Relaxed crystal structures

Sc2B2N (R-3m), relaxed in r2SCAN:
{"group": "R-3m", "cell": {"a": 3.146, "c": 18.53}, "sites": [["Sc", "6c", 0, 0, 0.4023], ["B", "6c", 0, 0, 0.1681], ["N", "3a", 0, 0, 0]]}

Sc2MgTiB4N2 (R3m), relaxed in r2SCAN:
{"group": "R3m", "cell": {"a": 3.083, "c": 36.381}, "sites": [["N", "3a", 0, 0, 0], ["Sc", "3a", 0, 0, 0.7023], ["B", "3a", 0, 0, 0.0873], ["B", "3a", 0, 0, 0.4178], ["Ti", "3a", 0, 0, 0.7985], ["N", "3a", 0, 0, 0.4959], ["Mg", "3a", 0, 0, 0.1987], ["B", "3a", 0, 0, 0.9148], ["B", "3a", 0, 0, 0.5821], ["Sc", "3a", 0, 0, 0.2982]]}

Sc2MgTiB4N2 (R-3m), relaxed in r2SCAN:
{"group": "R-3m", "cell": {"a": 3.103, "c": 35.996}, "sites": [["Mg", "3a", 0, 0, 0], ["Ti", "3b", 0, 0, 0.5], ["N", "6c", 0, 0, 0.2957], ["Sc", "6c", 0, 0, 0.4013], ["B", "6c", 0, 0, 0.1226], ["B", "6c", 0, 0, 0.2099]]}

LiSc2VB4N2 (R-3m), relaxed in r2SCAN:
{"group": "R-3m", "cell": {"a": 3.082, "c": 35.945}, "sites": [["Li", "3a", 0, 0, 0], ["V", "3b", 0, 0, 0.5], ["N", "6c", 0, 0, 0.2936], ["Sc", "6c", 0, 0, 0.3991], ["B", "6c", 0, 0, 0.1249], ["B", "6c", 0, 0, 0.2085]]}

Sc3AlB4N2 (R-3m), relaxed in r2SCAN:
{"group": "R-3m", "cell": {"a": 3.093, "c": 36.049}, "sites": [["Al", "3a", 0, 0, 0], ["Sc", "3b", 0, 0, 0.5], ["N", "6c", 0, 0, 0.3023], ["Sc", "6c", 0, 0, 0.4006], ["B", "6c", 0, 0, 0.1173], ["B", "6c", 0, 0, 0.2152]]}

ScVB3 (Cmcm), relaxed in r2SCAN:
{"group": "Cmcm", "cell": {"a": 3.699, "b": 17.615, "c": 3.18}, "sites": [["Sc", "4c", 0, 0.4236, 0.25], ["V", "4c", 0, 0.2476, 0.25], ["B", "4c", 0, 0.0254, 0.25], ["B", "4c", 0, 0.1235, 0.25], ["B", "4c", 0, 0.8318, 0.25]]}

ScVB3 (Cmcm), relaxed in r2SCAN:
{"group": "Cmcm", "cell": {"a": 3.307, "b": 18.938, "c": 3.053}, "sites": [["Sc", "4c", 0, 0.4264, 0.25], ["V", "4c", 0, 0.7067, 0.25], ["B", "4c", 0, 0.0234, 0.25], ["B", "4c", 0, 0.1216, 0.25], ["B", "4c", 0, 0.8278, 0.25]]}

Sc2MgZrB4N2 (R-3m), relaxed in r2SCAN:
{"group": "R-3m", "cell": {"a": 3.158, "c": 36.797}, "sites": [["Mg", "3a", 0, 0, 0], ["Zr", "3b", 0, 0, 0.5], ["N", "6c", 0, 0, 0.2966], ["Sc", "6c", 0, 0, 0.3994], ["B", "6c", 0, 0, 0.1187], ["B", "6c", 0, 0, 0.2139]]}

Sc2MgTiB4N2 (R-3m), relaxed in r2SCAN:
{"group": "R-3m", "cell": {"a": 3.104, "c": 71.961}, "sites": [["Sc", "3a", 0, 0, 0], ["Sc", "3b", 0, 0, 0.5], ["N", "6c", 0, 0, 0.3515], ["Sc", "6c", 0, 0, 0.2966], ["N", "6c", 0, 0, 0.0544], ["Mg", "6c", 0, 0, 0.4035], ["B", "6c", 0, 0, 0.0982], ["B", "6c", 0, 0, 0.2352], ["Ti", "6c", 0, 0, 0.4529], ["B", "6c", 0, 0, 0.1419], ["B", "6c", 0, 0, 0.1914]]}

Sc2MgTiB4N2 (P2/m), relaxed in r2SCAN:
{"group": "P2/m", "cell": {"a": 5.352, "b": 3.101, "c": 12.179, "beta": 98.22}, "sites": [["Sc", "1a", 0, 0, 0], ["Sc", "1e", 0.5, 0.5, 0], ["N", "2m", 0.7061, 0, 0.1096], ["N", "2n", 0.1986, 0.5, 0.1086], ["Mg", "2m", 0.4008, 0, 0.2088], ["Sc", "2n", 0.9059, 0.5, 0.2102], ["B", "2m", 0.1241, 0, 0.3679], ["B", "2m", 0.7903, 0, 0.3702], ["B", "2n", 0.6232, 0.5, 0.369], ["B", "2n", 0.2921, 0.5, 0.3704], ["Ti", "1g", 0.5, 0, 0.5], ["Ti", "1f", 0, 0.5, 0.5]]}
